Relaxed point defects in NbO2 (P21/c)

Each is one defect in a periodic cell, named by the atoms that it adds and removes. Nearby atoms may have rearranged, and its site needn't be the most stable one. Unless it was free, the lattice is the bulk crystal's, which may come from another functional.

One interstitial O atom (Nb24O49, charge -4), loosely relaxed in r2SCAN:
73
Lattice="0 -9.6906 0 8.9955 0 -4.8468 -0.0134 -4.8453 9.6874" pbc="T T T"
O 8.955 -8.527 -3.958
O 8.966 -3.655 -3.787
O 7.491 -6.157 -3.466
O 7.393 -1.259 -3.543
Nb 6.164 -7.336 -2.528
Nb 6.219 -2.37 -2.353
Nb 8.862 -7.27 -2.347
Nb 8.859 -2.184 -2.218
O 4.51 -8.216 -1.446
O 4.467 -3.295 -1.427
O 7.419 -8.259 -1.278
O 7.599 -3.564 -1.325
O 5.877 -5.883 -1.136
O 2.989 -0.867 -1
O 5.837 -10.596 -0.949
O 3.026 -5.821 -0.871
Nb 7.612 -10.052 -0.24
Nb 4.649 -4.7 -0.069
Nb 1.21 -9.831 -0.021
Nb 7.332 -4.954 0.04
Nb 4.453 -9.313 0.142
Nb 1.288 -4.923 0.114
O 6.195 -8.81 0.906
O 8.921 -8.802 0.886
O 2.718 -8.703 0.898
O 2.938 -3.824 0.933
O 8.974 -4.031 1.012
O 6.095 -3.719 1.068
O 4.468 -10.958 1.336
O 7.516 -6.414 1.33
O 4.414 -6.036 1.352
O 1.557 -1.445 1.365
O 7.416 -11.062 1.503
O 1.531 -6.272 1.471
Nb 3.2 -7.36 2.305
Nb 5.813 -7.331 2.276
Nb 3.159 -2.499 2.315
Nb 5.836 -11.966 2.499
O 0.098 -9.897 3.149
O 7.501 -13.043 3.285
O 7.441 -8.28 3.319
O 1.494 -3.456 3.303
O 4.571 -8.452 3.449
O 1.628 -8.082 3.51
O 4.543 -3.509 3.474
O 8.824 -5.988 3.623
O 3.024 -5.92 3.746
O 2.932 -10.804 3.784
O 8.929 -10.79 3.773
O 5.932 -5.865 3.753
O 0.027 -5.835 3.809
O 6.005 -10.683 3.952
Nb 7.53 -4.793 4.641
Nb 1.588 -9.642 4.725
Nb 1.662 -4.75 4.729
O 0.235 -11.399 4.768
Nb 7.63 -9.546 4.772
Nb 4.339 -4.953 4.915
Nb 4.356 -9.714 4.962
O 5.952 -13.516 5.756
O 3.041 -13.39 5.891
O 5.987 -8.676 5.89
O 3.067 -8.497 5.883
O 1.416 -6.218 6.127
O 4.473 -11.132 6.297
O 4.552 -6.246 6.332
O 1.645 -10.673 6.507
Nb 0.141 -12.113 6.989
Nb 0.142 -7.436 7.112
Nb 2.837 -7.129 7.34
Nb 2.833 -11.984 7.377
O 1.46 -13.174 8.247
O 1.562 -8.365 8.326

One interstitial O atom (Nb24O49, charge +5, atomic moments summing to 0.9 μB), loosely relaxed in r2SCAN:
73
Lattice="0 -9.6906 0 8.9955 0 -4.8468 -0.0134 -4.8453 9.6874" pbc="T T T"
O 8.943 -8.882 -3.879
O 7.539 -1.583 -3.339
O 7.326 -6.177 -3.176
Nb 6.134 -2.575 -2.364
Nb 5.951 -7.22 -2.141
O 7.536 -8.195 -1.579
O 7.621 -3.445 -1.432
O 4.519 -3.23 -1.362
O 4.413 -8.087 -1.301
O 6.001 -10.568 -0.995
O 3.154 -5.632 -1.015
O 3.085 -0.864 -0.992
O 6.05 -5.764 -0.811
Nb 1.433 -5.057 -0.23
Nb 1.421 -9.883 -0.144
Nb 7.576 -9.918 -0.091
Nb 4.479 -9.437 0.232
Nb 7.808 -5.024 0.154
Nb 4.538 -4.544 0.189
O 8.953 -8.674 0.819
O 6.226 -8.675 0.891
O 0.007 -3.974 0.922
O 2.767 -3.951 0.904
O 6.267 -3.877 0.915
O 2.741 -8.782 0.991
O 7.451 -11.148 1.383
O 4.553 -10.962 1.409
O 1.659 -6.27 1.443
O 4.468 -6.063 1.429
O 1.535 -1.517 1.393
O 7.559 -6.368 1.536
Nb 0.025 -7.203 2.048
Nb 3.185 -2.601 2.326
Nb 5.829 -12.259 2.35
Nb 3.166 -7.372 2.392
Nb 5.803 -7.321 2.352
Nb 0.227 -2.592 2.369
Nb 8.906 -7.713 2.518
O 8.858 -9.778 3.184
O 1.372 -8.239 3.265
O 7.465 -13.168 3.424
O 4.628 -8.42 3.542
O 1.536 -3.53 3.461
O 7.283 -8.091 3.596
O 4.518 -3.568 3.558
O 0.047 -10.728 3.739
O 3.009 -10.821 3.761
O 0.061 -5.899 3.761
O 6.029 -10.783 3.873
O 3.002 -6.042 3.868
O 8.853 -5.904 3.947
O 5.901 -5.848 3.896
Nb 1.654 -9.599 4.675
O 8.833 -11.341 4.757
Nb 7.403 -9.79 4.779
Nb 7.262 -4.836 4.802
Nb 4.323 -9.778 4.917
Nb 1.622 -4.983 5.01
Nb 4.245 -4.908 5.011
O 5.978 -13.592 5.934
O 6.026 -8.8 5.912
O 2.975 -8.595 5.936
O 0.035 -3.806 5.931
O 2.951 -13.4 6.016
O 1.378 -10.989 6.142
O 4.73 -6.34 6.325
O 4.523 -11.156 6.37
O 1.23 -6.378 6.45
Nb 3.013 -7.013 7.135
Nb 2.743 -11.945 7.327
Nb 0.034 -11.9 7.467
O 1.445 -13.187 8.312
O 1.586 -8.065 8.326

One interstitial O atom (Nb24O49, charge -1, atomic moments summing to 0.9 μB), loosely relaxed in r2SCAN:
73
Lattice="0 -9.6906 0 8.9955 0 -4.8468 -0.0134 -4.8453 9.6874" pbc="T T T"
O 7.562 -1.387 -3.466
O 7.371 -6.427 -3.377
Nb 8.988 -2.713 -2.592
Nb 6.3 -2.62 -2.484
Nb 5.956 -7.596 -2.217
O 7.721 -8.149 -1.477
O 4.497 -3.412 -1.521
O 4.256 -8.154 -1.394
O 7.63 -3.589 -1.259
O 8.903 -10.758 -1.105
O 5.99 -1.227 -1.109
O 3.011 -0.967 -1.141
O 6.033 -5.931 -0.994
O 3.036 -5.801 -1.016
O 8.975 -5.908 -0.791
Nb 4.673 -9.685 -0.159
Nb 7.314 -9.65 -0.075
Nb 4.601 -4.72 -0.072
Nb 1.613 -4.802 0.041
Nb 1.4 -9.765 0.097
O 0.189 -3.23 0.105
Nb 7.337 -4.945 0.229
O 3.02 -8.8 0.945
O 5.925 -8.552 1.025
O 0.035 -8.564 1.106
O 8.843 -8.634 1.116
O 2.989 -3.796 1.063
O 8.975 -3.846 1.099
O 5.979 -3.747 1.134
O 1.707 -6.49 1.227
O 4.464 -10.995 1.338
O 4.459 -6.172 1.35
O 7.388 -11.025 1.449
O 1.527 -1.452 1.462
O 7.542 -6.331 1.579
O 0.175 -4.793 1.683
Nb 3.205 -7.414 2.339
Nb 0.081 -6.834 2.35
Nb 8.956 -12.062 2.373
Nb 5.839 -7.193 2.535
Nb 5.775 -11.942 2.602
Nb 3.157 -2.334 2.587
O 1.44 -8.184 3.318
O 7.353 -8.319 3.424
O 7.425 -12.992 3.504
O 4.557 -8.455 3.504
O 1.547 -3.464 3.524
O 4.497 -3.585 3.557
O 2.849 -5.991 3.696
O 8.86 -5.767 3.763
O 2.672 -10.63 3.933
O 6.027 -5.818 3.909
O 6.166 -10.596 4.019
Nb 1.104 -9.526 4.702
Nb 4.376 -10.036 4.792
Nb 4.28 -5.004 4.907
Nb 1.637 -4.902 4.944
Nb 7.606 -4.696 4.878
Nb 7.586 -9.509 5.097
O 2.917 -8.677 5.649
O 5.859 -8.897 5.877
O 5.913 -13.661 5.957
O 3.029 -13.474 5.996
O 1.36 -10.915 6.188
O 4.744 -6.458 6.216
O 4.483 -11.229 6.315
O 1.276 -6.337 6.418
Nb 3.059 -7.163 7.005
Nb 2.659 -12.026 7.271
Nb 0.055 -7.453 7.62
O 1.767 -8.407 8.056
O 1.377 -13.113 8.369
O 0.008 -10.578 8.798

One interstitial O atom (Nb24O49, charge -3, atomic moments summing to 0.9 μB), loosely relaxed in r2SCAN:
73
Lattice="0 -9.6906 0 8.9955 0 -4.8468 -0.0134 -4.8453 9.6874" pbc="T T T"
O 8.95 -8.529 -3.965
O 8.979 -3.662 -3.767
O 7.43 -1.32 -3.559
O 7.483 -6.151 -3.461
Nb 6.165 -7.337 -2.525
Nb 8.866 -7.262 -2.353
Nb 6.193 -2.376 -2.39
Nb 8.9 -2.184 -2.2
O 4.514 -8.216 -1.444
O 7.546 -3.554 -1.378
O 4.48 -3.291 -1.427
O 7.424 -8.246 -1.27
O 5.887 -5.871 -1.135
O 5.864 -10.609 -0.957
O 2.995 -0.87 -0.997
O 3.03 -5.817 -0.874
Nb 7.612 -10.028 -0.214
Nb 4.651 -4.702 -0.059
Nb 1.217 -9.829 -0.024
Nb 7.346 -4.959 0.047
Nb 4.457 -9.321 0.137
Nb 1.292 -4.925 0.118
O 6.198 -8.807 0.909
O 8.914 -8.792 0.89
O 2.724 -8.714 0.904
O 2.939 -3.828 0.939
O 8.965 -4.017 0.999
O 6.109 -3.709 1.057
O 4.473 -10.962 1.334
O 7.51 -6.41 1.329
O 4.413 -6.04 1.356
O 1.548 -1.454 1.361
O 7.422 -11.044 1.521
O 1.535 -6.279 1.471
Nb 3.198 -7.363 2.306
Nb 5.817 -7.329 2.283
Nb 3.165 -2.503 2.316
Nb 5.84 -11.963 2.497
O 0.071 -9.907 3.132
O 7.507 -13.052 3.285
O 7.445 -8.278 3.327
O 1.495 -3.445 3.316
O 4.576 -8.452 3.448
O 1.616 -8.084 3.504
O 4.556 -3.507 3.477
O 8.812 -5.973 3.621
O 3.017 -5.921 3.745
O 2.919 -10.803 3.781
O 8.928 -10.793 3.78
O 5.933 -5.869 3.76
O 0.021 -5.819 3.801
O 6.006 -10.686 3.955
Nb 7.52 -4.782 4.63
Nb 1.578 -9.634 4.724
Nb 1.663 -4.759 4.738
O 0.199 -11.403 4.76
Nb 7.633 -9.546 4.777
Nb 4.334 -4.947 4.908
Nb 4.345 -9.722 4.953
O 5.963 -13.536 5.768
O 3.04 -13.391 5.891
O 5.967 -8.67 5.881
O 3.063 -8.501 5.877
O 1.408 -6.214 6.134
O 4.478 -11.133 6.294
O 4.549 -6.237 6.342
O 1.641 -10.68 6.494
Nb 0.147 -12.109 6.996
Nb 0.144 -7.432 7.127
Nb 2.837 -7.133 7.342
Nb 2.838 -11.979 7.378
O 1.467 -13.177 8.246
O 1.56 -8.364 8.332

Nb in place of one O atom (Nb25O47, charge +1), loosely relaxed in r2SCAN:
72
Lattice="0 -9.6906 0 8.9955 0 -4.8468 -0.0134 -4.8453 9.6874" pbc="T T T"
Nb 8.954 -7.294 -4.739
O 7.508 -6.21 -3.532
O 7.247 -1.533 -3.397
Nb 6.229 -7.456 -2.538
Nb 8.991 -2.052 -2.537
Nb 5.906 -2.684 -2.387
Nb 8.908 -7.241 -2.152
O 4.528 -8.197 -1.417
O 4.359 -3.342 -1.351
O 7.492 -3.317 -1.446
O 7.545 -8.329 -1.199
O 5.959 -5.905 -1.155
O 5.957 -10.732 -1.118
O 8.968 -5.619 -1.097
O 8.987 -10.632 -0.971
O 3.024 -5.747 -1.042
O 3.016 -0.887 -1.047
Nb 4.601 -9.594 -0.064
Nb 1.373 -4.873 0.04
Nb 7.334 -4.895 -0.017
Nb 4.653 -4.807 -0.016
Nb 7.296 -9.834 0.106
Nb 1.308 -9.807 0.164
O 8.946 -3.901 0.904
O 2.963 -8.8 1.018
O 2.983 -3.933 1.049
O 6.06 -8.616 1.086
O 6.096 -3.791 1.123
O 0.034 -3.71 1.08
O 4.385 -6.226 1.302
O 7.52 -11.224 1.423
O 4.519 -11.064 1.372
O 1.507 -6.427 1.385
O 7.493 -6.277 1.353
O 1.705 -1.55 1.457
Nb 3.187 -7.419 2.375
Nb 3.243 -2.58 2.406
Nb 5.901 -12.043 2.541
Nb 5.852 -7.154 2.486
O 1.485 -8.351 3.336
O 7.466 -8.142 3.381
O 1.453 -3.276 3.373
O 4.61 -8.377 3.527
O 7.563 -12.998 3.566
O 4.673 -3.547 3.575
O 2.834 -5.982 3.715
O 2.955 -10.783 3.765
O 8.921 -5.869 3.772
O 6.011 -5.797 3.827
O 6.059 -10.637 3.879
Nb 7.674 -9.56 4.741
Nb 1.639 -4.681 4.684
Nb 1.681 -9.596 4.821
Nb 4.36 -9.825 4.927
Nb 4.307 -5.002 4.876
Nb 7.604 -4.896 5.003
O 6.006 -8.767 5.842
O 5.873 -13.719 5.891
O 0.007 -8.782 5.862
O 3.088 -8.616 5.967
O 3.054 -3.823 5.963
O 1.528 -11.12 6.075
O 1.349 -6.149 6.094
O 4.582 -11.208 6.277
O 4.512 -6.376 6.267
Nb 0.19 -12.22 7.051
Nb 0.078 -7.306 7.147
Nb 2.904 -12.032 7.34
Nb 2.765 -7.088 7.291
O -0.009 -10.549 8.309
O 1.486 -8.226 8.344
O 1.48 -13.05 8.495

Nb in place of one O atom (Nb25O47, charge +3), loosely relaxed in r2SCAN:
72
Lattice="0 -9.6906 0 8.9955 0 -4.8468 -0.0134 -4.8453 9.6874" pbc="T T T"
Nb 8.97 -7.322 -4.721
O 7.523 -6.226 -3.546
O 7.243 -1.48 -3.355
Nb 6.226 -7.438 -2.534
Nb 5.929 -2.661 -2.417
Nb 8.912 -7.224 -2.12
O 4.57 -8.217 -1.392
O 4.398 -3.309 -1.352
O 7.486 -3.285 -1.425
O 7.521 -8.296 -1.177
O 5.943 -5.87 -1.175
O 8.979 -5.582 -1.117
O 2.963 -0.952 -1.111
O 5.948 -10.658 -0.955
O 8.943 -10.58 -0.974
O 3.035 -5.742 -1.035
Nb 4.289 -9.618 -0.094
Nb 7.339 -4.895 -0.029
Nb 4.649 -4.792 -0.019
Nb 1.321 -9.854 0.141
Nb 7.311 -9.807 0.139
Nb 1.382 -4.868 0.061
O 8.93 -3.912 0.927
O 5.926 -8.761 1.008
O 8.959 -8.795 0.987
O 2.917 -8.754 1.061
O 2.984 -3.933 1.068
O 6.115 -3.808 1.127
O 0.027 -3.681 1.079
O 7.49 -6.342 1.301
O 4.408 -6.247 1.292
O 7.552 -11.211 1.422
O 4.557 -11.072 1.35
O 1.517 -6.438 1.389
O 1.718 -1.556 1.46
Nb 0.01 -2.055 2.328
Nb 3.202 -7.346 2.443
Nb 3.248 -2.571 2.413
Nb 5.915 -12.051 2.52
Nb 5.9 -7.154 2.47
O 1.497 -8.329 3.35
O 7.465 -8.181 3.338
O 1.449 -3.241 3.398
O 4.638 -8.379 3.501
O 7.588 -12.998 3.57
O 4.692 -3.543 3.569
O 2.831 -5.941 3.744
O 8.889 -5.874 3.747
O 2.94 -10.759 3.753
O 5.989 -5.826 3.824
O 6.089 -10.645 3.872
Nb 7.693 -9.553 4.745
Nb 1.628 -4.643 4.714
Nb 1.656 -9.584 4.826
Nb 4.403 -9.874 4.876
Nb 4.319 -4.971 4.891
Nb 7.607 -4.9 4.98
O 5.906 -13.705 5.879
O 6.004 -8.784 5.874
O 3.173 -8.659 5.91
O 3.085 -13.511 5.995
O 1.544 -11.106 6.078
O 1.365 -6.15 6.083
O 4.576 -11.215 6.258
O 4.52 -6.348 6.29
Nb 0.2 -12.225 7.059
Nb 0.098 -7.305 7.147
Nb 2.76 -7.205 7.189
Nb 2.897 -12.027 7.353
O -0.01 -10.575 8.345
O 1.495 -8.26 8.333
O 1.49 -13.059 8.509

Nb in place of one O atom (Nb25O47, charge +5), loosely relaxed in r2SCAN:
72
Lattice="0 -9.6906 0 8.9955 0 -4.8468 -0.0134 -4.8453 9.6874" pbc="T T T"
Nb 8.986 -7.416 -4.701
O 7.607 -6.252 -3.567
O 7.266 -1.547 -3.389
Nb 6.213 -7.437 -2.588
Nb 5.901 -2.547 -2.272
Nb 8.914 -7.26 -2.1
O 7.517 -3.301 -1.454
O 4.584 -8.188 -1.394
O 4.354 -3.357 -1.367
O 7.461 -8.283 -1.193
O 6.007 -5.845 -1.206
O 3.005 -5.777 -1.072
O 8.981 -5.6 -1.099
O 3.027 -0.942 -1.111
O 5.967 -10.664 -0.978
O 8.938 -10.586 -1.026
Nb 4.314 -9.564 -0.064
Nb 1.646 -4.854 0.041
Nb 7.354 -4.885 -0.027
Nb 4.671 -4.824 -0.034
Nb 1.35 -9.908 0.096
Nb 7.336 -9.772 0.159
O 8.955 -8.759 0.967
O 5.98 -8.716 1.036
O 8.965 -3.9 0.955
O 0.027 -3.838 0.954
O 2.845 -8.782 1.075
O 3.015 -3.899 1.071
O 6.114 -3.752 1.066
O 7.489 -6.316 1.306
O 4.372 -6.229 1.286
O 4.575 -11.038 1.357
O 1.473 -6.399 1.375
O 1.704 -1.624 1.41
O 7.576 -11.13 1.51
Nb 0.008 -2.108 2.331
Nb 3.189 -7.374 2.42
Nb 5.869 -7.148 2.432
Nb 5.918 -12.061 2.524
Nb 3.27 -2.49 2.463
O 1.497 -8.344 3.347
O 7.465 -8.191 3.334
O 1.452 -3.271 3.361
O 4.637 -8.375 3.511
O 4.689 -3.573 3.537
O 7.571 -12.996 3.581
O 2.803 -5.961 3.714
O 8.861 -5.849 3.726
O 2.885 -10.758 3.778
O 6.023 -5.824 3.802
O 6.131 -10.645 3.911
Nb 1.62 -4.67 4.682
Nb 1.621 -9.603 4.834
Nb 7.465 -9.415 4.808
Nb 4.337 -5.032 4.84
Nb 4.384 -9.837 4.877
Nb 7.584 -4.92 4.999
O 5.882 -13.748 5.875
O 5.984 -8.754 5.903
O 3.092 -8.671 5.913
O 3.105 -3.869 5.961
O 1.485 -11.075 6.147
O 1.373 -6.155 6.082
O 4.567 -11.203 6.249
O 4.538 -6.399 6.242
Nb 0.143 -12.228 7.095
Nb 0.101 -7.263 7.155
Nb 2.779 -7.182 7.21
Nb 2.905 -12.115 7.262
O 1.457 -8.226 8.359
O 1.517 -13.045 8.51
O 0.028 -10.482 8.635

Nb in place of one O atom (Nb25O47, charge +7), loosely relaxed in r2SCAN:
72
Lattice="0 -9.6906 0 8.9955 0 -4.8468 -0.0134 -4.8453 9.6874" pbc="T T T"
O 7.64 -6.193 -3.47
O 7.495 -1.294 -3.414
Nb 6.206 -7.351 -2.47
Nb 6.146 -2.486 -2.395
Nb 8.937 -7.231 -2.309
Nb 8.861 -2.315 -2.332
O 4.501 -8.251 -1.478
O 4.387 -3.446 -1.453
O 7.604 -8.479 -1.432
O 7.64 -3.559 -1.405
O 5.901 -5.982 -1.077
O 3.085 -1.076 -1.03
O 5.867 -1.112 -1.035
O 2.922 -5.76 -0.939
Nb 1.634 -10.011 -0.014
Nb 4.633 -9.578 -0.047
Nb 1.513 -7.153 -0.048
Nb 7.334 -4.924 -0.009
Nb 4.655 -4.81 -0.028
Nb 7.317 -9.789 0.08
Nb 1.548 -4.442 0.085
O 0.172 -8.62 0.858
O 2.875 -8.574 0.876
O 8.943 -8.685 1.016
O 6.05 -8.544 1.039
O 8.94 -3.891 1.001
O 0.01 -3.777 1.037
O 6.069 -3.716 0.982
O 3.055 -3.799 1.072
O 4.279 -10.91 1.39
O 4.391 -6.197 1.38
O 7.562 -11.086 1.473
O 7.494 -6.255 1.462
O 1.507 -1.501 1.499
Nb 5.835 -11.988 2.345
Nb 8.89 -7.227 2.39
Nb 3.074 -7.227 2.548
Nb 5.78 -7.239 2.512
Nb 3.144 -2.345 2.568
O 7.414 -13.046 3.402
O 4.391 -8.49 3.417
O 1.521 -8.352 3.407
O 4.598 -3.548 3.397
O 1.488 -3.387 3.413
O 7.562 -8.227 3.453
O 6.203 -10.714 3.783
O 6.22 -5.865 3.838
O 0.03 -10.699 3.936
O 0.074 -5.876 3.923
O 2.816 -5.834 3.906
O 2.867 -10.712 3.961
Nb 4.547 -4.974 4.725
Nb 4.592 -9.919 4.848
Nb 7.462 -4.655 4.814
Nb 1.424 -9.596 4.906
Nb 7.379 -9.602 4.885
Nb 1.425 -4.64 4.881
O 5.857 -13.566 5.84
O 3.006 -8.774 5.81
O 3.01 -3.947 5.771
O 5.844 -8.676 5.868
O 1.489 -11.191 6.174
O 4.539 -6.341 6.188
O 4.493 -11.194 6.281
O 1.481 -6.312 6.348
Nb 3.091 -7.275 7.109
Nb 2.912 -12.114 7.318
Nb 0.084 -12.087 7.356
O 1.497 -13.472 8.071
O 1.503 -8.176 8.129
O 0.08 -10.583 8.8
O -0.007 -5.863 8.79

Nb in place of one O atom (Nb25O47, charge -1), loosely relaxed in r2SCAN:
72
Lattice="0 -9.6906 0 8.9955 0 -4.8468 -0.0134 -4.8453 9.6874" pbc="T T T"
Nb 8.951 -7.257 -4.74
O 7.499 -6.22 -3.51
O 7.295 -1.597 -3.366
Nb 6.228 -7.453 -2.485
Nb 8.93 -7.243 -2.153
Nb 5.922 -2.802 -2.243
O 7.676 -3.289 -1.465
O 4.484 -8.236 -1.435
O 4.204 -3.292 -1.402
O 7.599 -8.34 -1.177
O 5.929 -5.995 -1.169
O 3.034 -5.757 -1.054
O 8.973 -5.627 -1.122
O 5.977 -1.111 -1.084
O 2.984 -0.872 -1.063
Nb 4.624 -9.616 -0.073
Nb 7.278 -4.787 -0.133
Nb 4.676 -4.727 -0.101
Nb 1.37 -4.865 0.006
Nb 7.291 -9.821 0.113
Nb 1.308 -9.774 0.177
O 8.931 -3.912 0.917
O 2.993 -8.764 0.995
O 2.984 -3.928 1.022
O 6.012 -8.649 1.117
O 0.053 -3.705 1.056
O 6.112 -3.773 1.154
O 7.42 -6.279 1.321
O 4.493 -6.185 1.302
O 7.523 -11.212 1.433
O 4.523 -11.072 1.37
O 1.518 -6.395 1.378
O 1.745 -1.535 1.439
Nb 3.223 -7.379 2.342
Nb 8.982 -7.276 2.267
Nb 0.044 -2.031 2.302
Nb 3.267 -2.602 2.388
Nb 5.857 -7.123 2.501
Nb 5.897 -12.079 2.558
O 1.515 -8.338 3.315
O 8.982 -10.538 3.443
O 7.462 -8.149 3.385
O 1.492 -3.279 3.381
O 4.599 -8.364 3.531
O 7.564 -13.005 3.601
O 4.622 -3.558 3.622
O 2.988 -10.772 3.743
O 2.853 -5.963 3.707
O 8.95 -5.859 3.792
O -0.003 -10.616 3.872
O 6.05 -10.632 3.882
O 6.016 -5.8 3.884
Nb 1.638 -4.699 4.696
Nb 1.691 -9.605 4.794
Nb 7.672 -9.577 4.765
Nb 4.362 -9.811 4.938
Nb 4.322 -5.055 4.95
Nb 7.616 -4.918 5.06
O 5.883 -13.741 5.928
O 0.048 -8.782 5.863
O 5.998 -8.792 5.89
O 3.045 -8.592 5.937
O 1.511 -11.135 6.044
O 1.263 -6.145 6.045
O 3.049 -3.837 5.98
O 4.564 -11.234 6.255
O 4.504 -6.419 6.318
Nb 0.174 -12.229 7.035
Nb 2.889 -12.028 7.327
Nb 2.697 -7.057 7.271
O 1.443 -8.216 8.299
O 1.459 -13.029 8.495

Nb in place of one O atom (Nb25O47, charge +2, atomic moments summing to 0.9 μB), loosely relaxed in r2SCAN:
72
Lattice="0 -9.6906 0 8.9955 0 -4.8468 -0.0134 -4.8453 9.6874" pbc="T T T"
Nb 8.96 -7.314 -4.735
O 7.524 -6.232 -3.54
O 7.253 -1.524 -3.386
Nb 6.209 -7.44 -2.552
Nb 5.896 -2.674 -2.39
Nb 8.918 -7.256 -2.136
O 4.535 -8.196 -1.412
O 7.485 -3.309 -1.448
O 4.36 -3.337 -1.345
O 7.502 -8.304 -1.202
O 5.95 -5.893 -1.161
O 5.962 -10.724 -1.099
O 8.966 -5.62 -1.117
O 3.014 -0.895 -1.052
O 8.979 -10.616 -0.978
O 3.019 -5.744 -1.044
Nb 4.581 -9.596 -0.057
Nb 1.377 -4.874 0.045
Nb 7.335 -4.891 -0.028
Nb 4.646 -4.805 -0.017
Nb 7.301 -9.831 0.112
Nb 1.34 -9.827 0.161
O 8.943 -3.901 0.903
O 2.947 -8.804 1.03
O 6.056 -8.635 1.095
O 2.976 -3.939 1.058
O 6.099 -3.8 1.126
O 0.029 -3.706 1.074
O 7.494 -6.281 1.343
O 4.387 -6.229 1.301
O 7.521 -11.223 1.422
O 4.516 -11.075 1.376
O 1.512 -6.437 1.377
O 1.711 -1.559 1.462
Nb -0.002 -2.055 2.313
Nb 3.19 -7.412 2.383
Nb 3.239 -2.591 2.417
Nb 5.907 -12.044 2.536
Nb 5.86 -7.144 2.477
O 1.485 -8.362 3.326
O 7.472 -8.133 3.382
O 1.441 -3.276 3.375
O 8.971 -10.559 3.481
O 4.627 -8.369 3.528
O 7.57 -12.997 3.571
O 4.691 -3.55 3.571
O 2.829 -5.985 3.719
O 2.954 -10.792 3.772
O 6.023 -5.798 3.834
O 8.929 -5.843 3.766
O 6.067 -10.644 3.886
Nb 7.666 -9.544 4.734
Nb 1.635 -4.681 4.683
Nb 1.682 -9.602 4.823
Nb 4.366 -9.82 4.911
Nb 4.307 -4.997 4.869
Nb 7.601 -4.894 5.005
O 0.002 -8.768 5.844
O 5.88 -13.718 5.888
O 6.013 -8.776 5.854
O 3.097 -8.622 5.963
O 3.055 -3.819 5.959
O 1.514 -11.109 6.089
O 1.352 -6.148 6.096
O 4.573 -11.206 6.271
O 4.516 -6.37 6.264
Nb 0.184 -12.228 7.049
Nb 0.08 -7.304 7.144
Nb 2.905 -12.031 7.339
Nb 2.769 -7.103 7.278
O 1.487 -8.228 8.343
O 1.488 -13.04 8.502

Nb in place of one O atom (Nb25O47, charge +4, atomic moments summing to 0.9 μB), loosely relaxed in r2SCAN:
72
Lattice="0 -9.6906 0 8.9955 0 -4.8468 -0.0134 -4.8453 9.6874" pbc="T T T"
Nb 8.956 -7.316 -4.703
O 7.551 -6.229 -3.463
O 7.24 -1.482 -3.354
Nb 6.153 -7.423 -2.552
Nb 5.925 -2.668 -2.421
Nb 8.979 -7.273 -2.088
O 4.569 -8.218 -1.399
O 7.487 -3.288 -1.434
O 4.395 -3.302 -1.345
O 7.493 -8.266 -1.233
O 5.936 -5.865 -1.174
O 2.954 -0.929 -1.103
O 5.955 -10.642 -0.953
O 8.945 -10.572 -0.984
O 3.034 -5.75 -1.033
Nb 4.296 -9.632 -0.091
Nb 7.346 -4.897 -0.037
Nb 4.645 -4.788 -0.016
Nb 7.336 -9.806 0.127
Nb 1.403 -4.869 0.057
Nb 1.296 -9.833 0.153
O 8.923 -3.904 0.917
O 5.937 -8.765 0.978
O 8.958 -8.776 0.965
O 2.938 -8.741 1.039
O 2.985 -3.934 1.071
O 6.124 -3.816 1.128
O 0.023 -3.68 1.058
O 4.426 -6.256 1.284
O 7.497 -6.343 1.296
O 7.544 -11.192 1.427
O 4.556 -11.069 1.351
O 1.491 -6.411 1.408
O 1.714 -1.549 1.454
Nb 0.009 -2.061 2.315
Nb 3.22 -7.337 2.44
Nb 3.24 -2.565 2.416
Nb 5.912 -12.057 2.515
Nb 5.923 -7.162 2.467
O 1.533 -8.344 3.347
O 7.476 -8.2 3.341
O 1.441 -3.246 3.392
O 4.65 -8.391 3.485
O 7.585 -12.989 3.578
O 4.689 -3.554 3.555
O 2.825 -5.942 3.74
O -0.003 -5.614 3.737
O 2.933 -10.763 3.76
O 8.886 -5.867 3.752
O 5.994 -5.834 3.819
O 6.09 -10.672 3.903
Nb 1.62 -4.642 4.714
Nb 1.655 -9.603 4.85
Nb 7.681 -9.578 4.756
Nb 4.399 -9.861 4.863
Nb 4.319 -4.98 4.88
Nb 7.6 -4.9 4.983
O 5.884 -13.69 5.87
O 6.001 -8.794 5.876
O 3.172 -8.656 5.913
O 3.095 -13.511 5.986
O 1.535 -11.115 6.086
O 1.367 -6.14 6.096
O 4.563 -11.21 6.261
O 4.527 -6.346 6.291
Nb 0.181 -12.231 7.056
Nb 0.1 -7.297 7.156
Nb 2.766 -7.198 7.194
Nb 2.887 -12.044 7.352
O 1.495 -8.245 8.343
O 0.009 -10.57 8.35
O 1.465 -13.047 8.513
